Relaxed structures from a DFT study of the gas-phase protolysis Ni(CH2CHCH2)Cp + CH3OH → Ni(CH2CHCH2)(CH3O) + CpH

They can include metastable forms and fragments. Learned potentials proposed many of the starting structures.

The products' complex (9 C, 14 H, 1 Ni and 1 O atoms, singlet), relaxed in ωB97X-D3(BJ):
25
pbc="F F F"
Ni 0.589 0.026 -0.035
C 2.171 1.189 -0.309
H 2.978 1.18 0.427
H 2.457 0.914 -1.331
C 1.021 1.973 -0.085
H 0.896 2.499 0.869
C -0.1 1.72 -0.892
H -1.069 2.146 -0.623
H 0.043 1.471 -1.951
C -2.279 0.174 1.24
H -2.472 0.654 2.202
C -1.186 -0.787 0.994
H -0.565 -1.253 1.76
C -1.214 -1.162 -0.329
H -0.658 -2.003 -0.747
C -2.396 -0.5 -0.994
H -3.116 -1.276 -1.316
C -2.98 0.347 0.103
H -3.838 1.01 -0.033
C 2.8 -1.673 0.589
H 3.361 -1.441 -0.342
H 3.242 -1.046 1.394
H 3.031 -2.727 0.845
O 1.423 -1.514 0.464
H -2.142 0.078 -1.898
